Relaxed structures from a DFT study of these cases:
- tricarbonyl(trimethylenemethane)ruthenium adsorbed on a full inhibitor layer of hexanethiol (bound by HexSH → C6H13S* + ½ H2; 5.6 per nm²) on bare TiN(100)
- the reaction [C6H13S]* + Ru(tmm)(CO)3 → [C6H13S]Ru(tmm)(CO)2* + CO (Ru(tmm)(CO)3 = tricarbonyl(trimethylenemethane)ruthenium) at a full inhibitor layer of hexanethiol (bound by HexSH → C6H13S* + ½ H2; 5.6 per nm²) on bare TiN(100)
- the reaction Ru(tmm)(CO)3 → Ru(tmm)(CO)2* + CO* (Ru(tmm)(CO)3 = tricarbonyl(trimethylenemethane)ruthenium) at a full inhibitor layer of hexanethiol (bound by HexSH → C6H13S* + ½ H2; 5.6 per nm²) on bare TiN(100)
- tricarbonyl(trimethylenemethane)ruthenium adsorbed on a full inhibitor layer of hexanethiol (bound by HexSH → C6H13S* + ½ H2; 5.6 per nm²), less one molecule per cell, on bare TiN(100)
- the reaction Ru(tmm)(CO)3 → Ru(tmm)(CO)2* + CO* (Ru(tmm)(CO)3 = tricarbonyl(trimethylenemethane)ruthenium) at a full inhibitor layer of hexanethiol (bound by HexSH → C6H13S* + ½ H2; 5.6 per nm²), less one molecule per cell, on bare TiN(100)
- the reaction [C6H13S]* + Ru(tmm)(CO)3 → [C6H13S]Ru(tmm)(CO)2* + CO (Ru(tmm)(CO)3 = tricarbonyl(trimethylenemethane)ruthenium) at a full inhibitor layer of hexanethiol (bound by HexSH → C6H13S* + ½ H2; 5.6 per nm²), less one molecule per cell, on bare TiN(100)

They can include metastable forms and reference structures, such as a clean host or a free molecule. Learned potentials proposed many of the starting structures, and made any amorphous part.

A slab (C67H136N80O3RuS10Ti80), relaxed in r2SCAN+rVV10 with the first 80 atoms held:
377
Lattice="13.3585 0 0 0 13.3585 0 0 0 35" pbc="T T F"
N 0 0 6
N 6.679 0 6
Ti 4.676 0.668 6
Ti 11.355 0.668 6
N 2.672 1.336 6
N 9.351 1.336 6
Ti 0.668 2.004 6
Ti 7.347 2.004 6
N 5.343 2.672 6
N 12.023 2.672 6
Ti 3.34 3.34 6
Ti 10.019 3.34 6
N 1.336 4.008 6
N 8.015 4.008 6
Ti 6.011 4.676 6
Ti 12.691 4.676 6
N 4.008 5.343 6
N 10.687 5.343 6
Ti 2.004 6.011 6
Ti 8.683 6.011 6
N 0 6.679 6
N 6.679 6.679 6
Ti 4.676 7.347 6
Ti 11.355 7.347 6
N 2.672 8.015 6
N 9.351 8.015 6
Ti 0.668 8.683 6
Ti 7.347 8.683 6
N 5.343 9.351 6
N 12.023 9.351 6
Ti 3.34 10.019 6
Ti 10.019 10.019 6
N 1.336 10.687 6
N 8.015 10.687 6
Ti 6.011 11.355 6
Ti 12.691 11.355 6
N 4.008 12.023 6
N 10.687 12.023 6
Ti 2.004 12.691 6
Ti 8.683 12.691 6
Ti 0 0 8.112
Ti 6.679 0 8.112
N 4.676 0.668 8.112
N 11.355 0.668 8.112
Ti 2.672 1.336 8.112
Ti 9.351 1.336 8.112
N 0.668 2.004 8.112
N 7.347 2.004 8.112
Ti 5.343 2.672 8.112
Ti 12.023 2.672 8.112
N 3.34 3.34 8.112
N 10.019 3.34 8.112
Ti 1.336 4.008 8.112
Ti 8.015 4.008 8.112
N 6.011 4.676 8.112
N 12.691 4.676 8.112
Ti 4.008 5.343 8.112
Ti 10.687 5.343 8.112
N 2.004 6.011 8.112
N 8.683 6.011 8.112
Ti 0 6.679 8.112
Ti 6.679 6.679 8.112
N 4.676 7.347 8.112
N 11.355 7.347 8.112
Ti 2.672 8.015 8.112
Ti 9.351 8.015 8.112
N 0.668 8.683 8.112
N 7.347 8.683 8.112
Ti 5.343 9.351 8.112
Ti 12.023 9.351 8.112
N 3.34 10.019 8.112
N 10.019 10.019 8.112
Ti 1.336 10.687 8.112
Ti 8.015 10.687 8.112
N 6.011 11.355 8.112
N 12.691 11.355 8.112
Ti 4.008 12.023 8.112
Ti 10.687 12.023 8.112
N 2.004 12.691 8.112
N 8.683 12.691 8.112
Ti 4.687 0.673 10.223
Ti 11.341 0.661 10.236
Ti 0.679 2.009 10.224
Ti 7.334 1.996 10.236
Ti 3.326 3.332 10.236
Ti 10.03 3.345 10.224
Ti 6.023 4.681 10.224
Ti 12.677 4.668 10.236
Ti 2.015 6.017 10.224
Ti 8.669 6.004 10.236
Ti 4.662 7.34 10.236
Ti 11.366 7.353 10.224
Ti 0.654 8.676 10.236
Ti 7.359 8.689 10.224
Ti 3.351 10.024 10.223
Ti 10.006 10.012 10.236
Ti 5.998 11.348 10.236
Ti 12.702 11.36 10.224
Ti 1.99 12.684 10.236
Ti 8.695 12.696 10.224
N 13.352 0.009 10.266
N 2.675 1.325 10.269
N 9.344 1.345 10.266
N 5.337 2.68 10.266
N 12.026 2.661 10.269
N 1.329 4.016 10.266
N 8.019 3.997 10.269
N 4.011 5.333 10.268
N 10.68 5.352 10.266
N 0.004 6.669 10.268
N 6.673 6.688 10.266
N 2.665 8.024 10.266
N 9.355 8.005 10.269
N 5.348 9.34 10.269
N 12.016 9.36 10.266
N 1.34 10.677 10.269
N 8.009 10.695 10.266
N 4.001 12.031 10.266
N 10.691 12.012 10.269
N 6.683 13.348 10.269
N 11.286 0.636 12.294
N 4.735 0.698 12.257
N 0.726 2.034 12.258
N 7.278 1.972 12.293
N 3.27 3.307 12.292
N 10.078 3.37 12.258
N 12.621 4.643 12.292
N 6.07 4.705 12.258
N 2.063 6.041 12.258
N 8.614 5.979 12.293
N 4.606 7.315 12.293
N 11.414 7.378 12.258
N 0.599 8.651 12.293
N 7.406 8.713 12.258
N 3.399 10.049 12.256
N 9.951 9.987 12.295
N 5.943 11.323 12.294
N 12.749 11.385 12.258
N 1.935 12.659 12.294
N 8.742 12.721 12.258
Ti 13.349 0.023 12.375
Ti 2.685 1.313 12.371
Ti 9.342 1.358 12.374
Ti 12.036 2.649 12.372
Ti 5.334 2.694 12.373
Ti 1.326 4.03 12.374
Ti 8.029 3.985 12.371
Ti 4.021 5.322 12.371
Ti 10.678 5.366 12.374
Ti 0.013 6.658 12.371
Ti 6.671 6.701 12.374
Ti 2.663 8.037 12.374
Ti 9.365 7.993 12.371
Ti 5.358 9.329 12.371
Ti 12.014 9.374 12.376
Ti 1.35 10.665 12.371
Ti 8.007 10.709 12.376
Ti 3.999 12.045 12.374
Ti 10.701 12 12.372
Ti 6.694 13.335 12.371
S 3.598 0.082 14.512
S 12.942 1.421 14.515
S 8.933 2.751 14.512
S 4.92 4.091 14.511
S 0.912 5.431 14.512
S 10.271 6.762 14.512
S 6.264 8.092 14.512
S 2.263 9.434 14.508
S 11.615 10.768 14.517
S 7.608 12.096 14.516
H 6.746 1.941 15.148
H 2.728 3.293 15.146
H 10.757 0.618 15.168
H 12.08 4.638 15.162
H 8.088 5.954 15.165
H 4.078 7.291 15.161
H 0.079 8.634 15.17
H 9.439 9.957 15.189
H 5.428 11.283 15.17
H 1.414 12.637 15.165
C 11.713 0.761 15.685
C 7.698 2.084 15.67
C 3.68 3.432 15.669
C 13.036 4.775 15.679
C 9.045 6.093 15.68
C 5.034 7.428 15.678
C 1.039 8.773 15.681
C 10.4 10.099 15.696
C 6.384 11.426 15.685
C 2.37 12.78 15.681
H 8.051 1.096 15.975
H 4.028 2.443 15.975
H 0.026 3.786 15.983
H 9.399 5.103 15.978
H 5.385 6.438 15.977
H 1.391 7.784 15.982
H 10.759 9.11 15.992
H 6.741 10.439 15.985
H 2.724 11.793 15.988
H 12.067 13.133 15.991
H 1.804 1.304 16.54
H 11.149 2.644 16.545
H 7.128 3.963 16.534
H 3.118 5.315 16.53
H 12.476 6.658 16.543
H 8.48 7.968 16.558
H 4.476 9.306 16.552
H 0.475 10.651 16.552
H 9.837 11.972 16.577
H 5.818 13.303 16.556
C 2.213 0.346 16.878
C 11.554 1.685 16.883
C 7.53 3.002 16.871
C 3.518 4.354 16.868
C 12.885 5.699 16.878
C 8.889 7.006 16.886
C 4.881 8.345 16.882
C 0.894 9.695 16.881
C 10.252 11.013 16.902
C 6.225 12.343 16.888
H 3.205 0.555 17.298
H 12.545 1.891 17.306
H 8.517 3.205 17.304
H 4.508 4.556 17.295
H 0.521 5.906 17.291
H 9.88 7.211 17.308
H 5.874 8.547 17.301
H 1.891 9.909 17.285
H 11.248 11.223 17.314
H 7.217 12.548 17.312
H 5.63 2.221 17.527
H 1.618 3.59 17.546
H 9.66 0.907 17.561
H 10.997 4.929 17.588
H 6.999 6.218 17.559
H 2.987 7.576 17.573
H 12.377 8.912 17.61
H 8.373 10.22 17.599
H 4.332 11.562 17.567
H 0.323 12.928 17.567
C 6.627 2.408 17.945
C 10.661 1.098 17.969
C 2.622 3.767 17.951
C 12.007 5.112 17.977
C 8 6.405 17.968
C 3.995 7.751 17.97
C 0.032 9.1 17.988
C 9.378 10.414 17.997
C 5.335 11.748 17.973
C 1.327 13.117 17.969
H 7.016 1.428 18.243
H 3.006 2.783 18.243
H 11.053 0.12 18.271
H 12.4 4.131 18.268
H 8.395 5.424 18.258
H 4.381 6.765 18.253
H 0.434 8.121 18.272
H 9.779 9.436 18.289
H 5.727 10.767 18.265
H 1.721 12.138 18.265
H 4.814 0.249 18.922
H 0.81 1.625 18.911
H 10.143 2.97 18.902
H 6.105 4.273 18.888
H 2.113 5.63 18.906
H 11.5 6.977 18.931
H 7.492 8.268 18.922
H 3.488 9.606 18.939
H 8.871 12.282 18.939
H 12.881 10.957 18.951
C 1.224 0.651 19.198
C 10.548 1.994 19.196
C 6.504 3.294 19.178
C 2.526 4.654 19.186
C 11.927 6.006 19.208
C 7.887 7.286 19.205
C 3.909 8.631 19.21
C 13.321 9.99 19.221
C 9.272 11.303 19.229
C 5.229 12.634 19.206
H 2.234 0.856 19.577
H 11.555 2.195 19.587
H 7.507 3.488 19.581
H 3.539 4.855 19.56
H 12.945 6.218 19.561
H 8.892 7.473 19.607
H 4.924 8.835 19.575
H 0.984 10.211 19.559
H 10.28 11.497 19.621
H 6.239 12.84 19.587
H 8.691 1.18 19.9
H 4.637 2.482 19.856
H 0.684 3.833 19.923
H 6.014 6.488 19.888
H 7.409 10.503 19.93
H 3.383 11.812 19.933
H 12.738 13.188 19.927
H 10.108 5.177 19.995
H 2.077 7.802 19.962
H 11.518 9.153 20.039
C 0.383 0.048 20.314
C 9.688 1.4 20.303
C 5.632 2.689 20.269
C 1.69 4.048 20.304
C 11.121 5.401 20.349
C 7.013 6.681 20.296
C 3.086 8.016 20.334
C 8.408 10.71 20.334
C 4.388 12.026 20.32
C 12.538 9.378 20.374
H 10.109 0.434 20.604
H 6.045 1.717 20.557
H 2.117 3.078 20.584
H 11.561 4.435 20.625
H 7.416 5.703 20.581
H 3.517 7.046 20.604
H 12.987 8.414 20.636
H 8.82 9.74 20.633
H 4.813 11.057 20.6
H 0.81 12.439 20.598
H 3.828 0.516 21.316
H 13.176 1.897 21.305
H 9.114 3.265 21.26
H 5.074 4.543 21.256
H 1.144 5.9 21.3
H 6.481 8.539 21.293
H 2.545 9.861 21.345
H 7.859 12.579 21.294
H 10.549 7.242 21.358
H 11.983 11.213 21.396
C 0.27 0.932 21.548
C 9.555 2.301 21.523
C 5.5 3.567 21.505
C 1.586 4.93 21.541
C 6.897 7.557 21.534
C 11.044 6.292 21.582
C 2.992 8.891 21.577
C 12.483 10.264 21.61
C 8.285 11.607 21.557
C 4.277 12.907 21.556
H 1.254 1.131 21.98
H 10.531 2.501 21.973
H 6.474 3.743 21.966
H 2.572 5.118 21.974
H 12.042 6.526 21.962
H 7.88 7.724 21.981
H 3.981 9.079 22.003
H 0.131 10.498 21.97
H 9.262 11.786 22.013
H 5.262 13.103 21.989
H 13.014 0.46 22.318
H 8.922 1.847 22.288
H 4.854 3.103 22.254
H 0.967 4.463 22.31
H 6.256 7.098 22.29
H 2.382 8.418 22.35
H 7.644 11.155 22.318
H 3.663 12.435 22.326
H 10.488 5.805 22.386
H 11.94 9.78 22.422
O 8.191 4.812 23.523
O 9.675 9.196 23.516
C 8.3 5.705 24.231
C 9.228 8.418 24.228
C 6.716 7.767 25.389
O 5.633 8.135 25.372
Ru 8.523 7.146 25.465
H 10.684 5.412 26.159
H 11.295 7.145 26.157
C 10.474 6.46 26.33
H 8.512 4.87 27.195
H 9.938 8.931 27.19
C 8.348 5.93 27.342
C 9.471 6.814 27.287
C 9.148 8.206 27.34
H 7.502 6.2 27.961
H 8.319 8.526 27.959

A slab (C67H136N80O3RuS10Ti80), relaxed in r2SCAN+rVV10 with the first 80 atoms held:
377
Lattice="13.3585 0 0 0 13.3585 0 0 0 35" pbc="T T F"
N 0 0 6
N 6.679 0 6
Ti 4.676 0.668 6
Ti 11.355 0.668 6
N 2.672 1.336 6
N 9.351 1.336 6
Ti 0.668 2.004 6
Ti 7.347 2.004 6
N 5.343 2.672 6
N 12.023 2.672 6
Ti 3.34 3.34 6
Ti 10.019 3.34 6
N 1.336 4.008 6
N 8.015 4.008 6
Ti 6.011 4.676 6
Ti 12.691 4.676 6
N 4.008 5.343 6
N 10.687 5.343 6
Ti 2.004 6.011 6
Ti 8.683 6.011 6
N 0 6.679 6
N 6.679 6.679 6
Ti 4.676 7.347 6
Ti 11.355 7.347 6
N 2.672 8.015 6
N 9.351 8.015 6
Ti 0.668 8.683 6
Ti 7.347 8.683 6
N 5.343 9.351 6
N 12.023 9.351 6
Ti 3.34 10.019 6
Ti 10.019 10.019 6
N 1.336 10.687 6
N 8.015 10.687 6
Ti 6.011 11.355 6
Ti 12.691 11.355 6
N 4.008 12.023 6
N 10.687 12.023 6
Ti 2.004 12.691 6
Ti 8.683 12.691 6
Ti 0 0 8.112
Ti 6.679 0 8.112
N 4.676 0.668 8.112
N 11.355 0.668 8.112
Ti 2.672 1.336 8.112
Ti 9.351 1.336 8.112
N 0.668 2.004 8.112
N 7.347 2.004 8.112
Ti 5.343 2.672 8.112
Ti 12.023 2.672 8.112
N 3.34 3.34 8.112
N 10.019 3.34 8.112
Ti 1.336 4.008 8.112
Ti 8.015 4.008 8.112
N 6.011 4.676 8.112
N 12.691 4.676 8.112
Ti 4.008 5.343 8.112
Ti 10.687 5.343 8.112
N 2.004 6.011 8.112
N 8.683 6.011 8.112
Ti 0 6.679 8.112
Ti 6.679 6.679 8.112
N 4.676 7.347 8.112
N 11.355 7.347 8.112
Ti 2.672 8.015 8.112
Ti 9.351 8.015 8.112
N 0.668 8.683 8.112
N 7.347 8.683 8.112
Ti 5.343 9.351 8.112
Ti 12.023 9.351 8.112
N 3.34 10.019 8.112
N 10.019 10.019 8.112
Ti 1.336 10.687 8.112
Ti 8.015 10.687 8.112
N 6.011 11.355 8.112
N 12.691 11.355 8.112
Ti 4.008 12.023 8.112
Ti 10.687 12.023 8.112
N 2.004 12.691 8.112
N 8.683 12.691 8.112
Ti 4.687 0.673 10.223
Ti 11.342 0.661 10.235
Ti 0.679 2.009 10.224
Ti 7.334 1.997 10.235
Ti 3.326 3.332 10.235
Ti 10.03 3.345 10.223
Ti 6.023 4.681 10.223
Ti 12.677 4.668 10.235
Ti 2.015 6.017 10.223
Ti 8.67 6.004 10.235
Ti 4.662 7.34 10.235
Ti 11.366 7.353 10.223
Ti 0.654 8.676 10.235
Ti 7.359 8.689 10.223
Ti 3.351 10.025 10.223
Ti 10.005 10.012 10.235
Ti 5.998 11.348 10.235
Ti 12.702 11.361 10.223
Ti 1.991 12.684 10.235
Ti 8.695 12.696 10.223
N 13.352 0.009 10.267
N 2.676 1.326 10.269
N 9.345 1.344 10.266
N 5.337 2.68 10.266
N 12.027 2.661 10.269
N 1.33 4.016 10.267
N 8.019 3.997 10.269
N 4.011 5.333 10.269
N 10.681 5.352 10.266
N 0.004 6.669 10.269
N 6.673 6.688 10.266
N 2.665 8.024 10.266
N 9.355 8.005 10.268
N 5.347 9.341 10.268
N 12.016 9.36 10.266
N 1.34 10.677 10.268
N 8.009 10.695 10.266
N 4.002 12.031 10.266
N 10.691 12.013 10.269
N 6.683 13.348 10.269
N 11.288 0.636 12.293
N 4.735 0.698 12.256
N 0.727 2.034 12.258
N 7.28 1.972 12.293
N 3.272 3.308 12.293
N 10.077 3.369 12.258
N 12.623 4.644 12.292
N 6.07 4.705 12.257
N 2.062 6.041 12.258
N 8.615 5.979 12.291
N 4.607 7.315 12.29
N 11.414 7.377 12.257
N 0.599 8.651 12.29
N 7.407 8.713 12.258
N 3.399 10.049 12.257
N 9.951 9.987 12.292
N 5.944 11.323 12.293
N 12.749 11.385 12.258
N 1.937 12.659 12.293
N 8.742 12.721 12.258
Ti 13.35 0.023 12.377
Ti 2.686 1.313 12.371
Ti 9.342 1.359 12.376
Ti 12.037 2.648 12.372
Ti 5.335 2.695 12.375
Ti 1.327 4.031 12.376
Ti 8.029 3.984 12.372
Ti 4.021 5.32 12.371
Ti 10.678 5.366 12.375
Ti 0.014 6.656 12.372
Ti 6.67 6.702 12.374
Ti 2.662 8.038 12.373
Ti 9.365 7.993 12.371
Ti 5.358 9.329 12.371
Ti 12.014 9.374 12.375
Ti 1.35 10.666 12.371
Ti 8.007 10.709 12.376
Ti 4 12.045 12.375
Ti 10.701 12.001 12.372
Ti 6.694 13.335 12.372
S 3.606 0.078 14.513
S 12.95 1.416 14.517
S 8.939 2.749 14.516
S 4.932 4.088 14.513
S 0.919 5.426 14.516
S 10.271 6.761 14.51
S 6.255 8.098 14.51
S 2.248 9.436 14.507
S 11.606 10.771 14.513
S 7.607 12.101 14.516
H 8.084 5.954 15.147
H 4.061 7.3 15.136
H 0.057 8.641 15.147
H 10.77 0.608 15.176
H 6.757 1.938 15.169
H 2.749 3.277 15.164
H 12.093 4.622 15.166
H 9.424 9.969 15.176
H 5.429 11.294 15.183
H 1.427 12.63 15.178
C 11.727 0.751 15.689
C 7.713 2.082 15.685
C 3.705 3.422 15.681
C 13.048 4.766 15.684
C 9.036 6.097 15.67
C 5.012 7.438 15.663
C 1.012 8.776 15.667
C 10.384 10.104 15.686
C 6.389 11.431 15.692
C 2.387 12.772 15.688
H 8.07 1.095 15.987
H 4.062 2.435 15.984
H 0.043 3.779 15.991
H 9.388 5.11 15.977
H 5.358 6.448 15.969
H 1.359 7.785 15.969
H 10.738 9.112 15.979
H 6.745 10.441 15.985
H 2.743 11.784 15.989
H 12.084 13.122 15.991
H 3.131 5.299 16.546
H 12.482 6.649 16.544
H 8.473 7.982 16.527
H 4.448 9.321 16.524
H 0.448 10.655 16.537
H 1.827 1.293 16.558
H 11.161 2.629 16.56
H 7.139 3.958 16.554
H 9.823 11.975 16.574
H 5.83 13.304 16.579
C 2.238 0.333 16.889
C 11.573 1.671 16.891
C 7.554 3.001 16.886
C 3.544 4.343 16.88
C 12.887 5.69 16.882
C 8.868 7.019 16.867
C 4.844 8.358 16.862
C 0.859 9.696 16.868
C 10.24 11.015 16.896
C 6.244 12.343 16.901
H 3.233 0.54 17.304
H 12.566 1.88 17.308
H 8.546 3.214 17.304
H 4.535 4.555 17.3
H 0.519 5.896 17.306
H 9.855 7.218 17.304
H 5.832 8.557 17.295
H 1.854 9.904 17.281
H 11.236 11.223 17.304
H 7.24 12.549 17.312
H 6.961 6.25 17.514
H 2.938 7.595 17.525
H 9.686 0.886 17.584
H 5.67 2.209 17.579
H 1.657 3.556 17.569
H 10.992 4.915 17.562
H 12.33 8.926 17.58
H 8.359 10.231 17.606
H 4.361 11.559 17.603
H 0.351 12.913 17.586
C 7.958 6.432 17.938
C 3.941 7.769 17.937
C 10.691 1.075 17.983
C 6.674 2.403 17.979
C 2.661 3.747 17.97
C 11.994 5.102 17.969
C 13.342 9.104 17.966
C 9.371 10.411 17.993
C 5.37 11.741 17.996
C 1.358 13.099 17.983
H 8.339 5.45 18.239
H 4.321 6.782 18.226
H 0.375 8.12 18.25
H 11.088 0.095 18.273
H 7.075 1.426 18.272
H 3.059 2.769 18.264
H 12.385 4.122 18.268
H 9.767 9.427 18.269
H 5.766 10.758 18.276
H 1.753 12.118 18.273
H 0.852 1.604 18.936
H 10.176 2.937 18.935
H 6.146 4.265 18.923
H 2.143 5.611 18.916
H 11.482 6.973 18.908
H 7.455 8.307 18.873
H 3.426 9.627 18.902
H 12.852 10.967 18.928
H 4.869 0.239 18.964
H 8.883 12.268 18.969
C 1.263 0.628 19.217
C 10.591 1.962 19.217
C 6.569 3.294 19.209
C 2.555 4.637 19.202
C 11.885 5.995 19.198
C 7.833 7.321 19.167
C 3.839 8.649 19.176
C 13.272 9.992 19.201
C 9.292 11.287 19.237
C 5.281 12.619 19.237
H 2.275 0.826 19.595
H 11.602 2.165 19.596
H 7.579 3.507 19.585
H 3.565 4.84 19.584
H 12.892 6.191 19.59
H 8.832 7.496 19.587
H 4.849 8.848 19.557
H 0.934 10.195 19.551
H 10.309 11.477 19.607
H 6.295 12.816 19.612
H 5.937 6.55 19.815
H 8.744 1.144 19.945
H 4.73 2.468 19.948
H 0.705 3.826 19.927
H 10.023 5.189 19.903
H 1.993 7.823 19.898
H 12.772 13.177 19.946
H 11.443 9.19 19.994
H 7.442 10.493 19.983
H 3.435 11.805 19.971
C 6.931 6.731 20.242
C 0.421 0.022 20.331
C 9.75 1.354 20.331
C 5.735 2.688 20.33
C 1.71 4.034 20.315
C 11.023 5.399 20.304
C 2.998 8.033 20.285
C 12.464 9.393 20.343
C 8.457 10.679 20.357
C 4.443 12.01 20.353
H 7.316 5.749 20.533
H 10.173 0.383 20.609
H 6.165 1.721 20.612
H 2.13 3.062 20.595
H 11.439 4.429 20.597
H 3.423 7.06 20.555
H 12.888 8.418 20.609
H 8.867 9.697 20.62
H 4.863 11.035 20.628
H 0.84 12.406 20.604
H 6.436 8.605 21.231
H 13.239 1.869 21.34
H 9.202 3.205 21.329
H 5.172 4.538 21.321
H 1.163 5.886 21.312
H 10.469 7.263 21.278
H 2.458 9.877 21.3
H 3.909 0.5 21.36
H 11.961 11.249 21.352
H 7.968 12.533 21.378
C 10.9 6.291 21.532
C 6.802 7.606 21.48
C 2.896 8.902 21.53
C 0.322 0.896 21.573
C 9.645 2.235 21.569
C 5.627 3.574 21.563
C 1.604 4.915 21.552
C 12.413 10.279 21.579
C 8.387 11.549 21.604
C 4.348 12.885 21.595
H 1.31 1.08 22.004
H 10.631 2.422 22.002
H 6.613 3.776 21.992
H 2.59 5.101 21.987
H 11.878 6.479 21.983
H 7.772 7.725 21.971
H 3.882 9.083 21.962
H 0.06 10.47 21.965
H 9.381 11.702 22.032
H 5.337 13.065 22.025
H 6.111 7.167 22.203
H 13.064 0.424 22.341
H 9.026 1.767 22.338
H 5.019 3.104 22.339
H 0.984 4.447 22.32
H 10.264 5.834 22.294
H 2.276 8.43 22.296
H 11.83 9.817 22.376
H 7.76 11.091 22.373
H 3.734 12.415 22.365
O 9.776 8.912 23.595
O 5.387 10.268 23.741
C 8.863 8.841 24.281
C 6.134 9.668 24.367
O 6.532 5.885 24.738
C 6.847 6.956 24.989
Ru 7.377 8.729 25.476
H 8.967 10.75 26.718
C 7.926 10.46 26.79
H 7.205 11.268 26.775
C 8.533 8.186 27.318
H 9.587 8.424 27.258
C 6.219 8.865 27.392
H 5.459 9.636 27.391
C 7.593 9.252 27.479
H 8.287 7.209 27.716
H 5.922 7.904 27.792
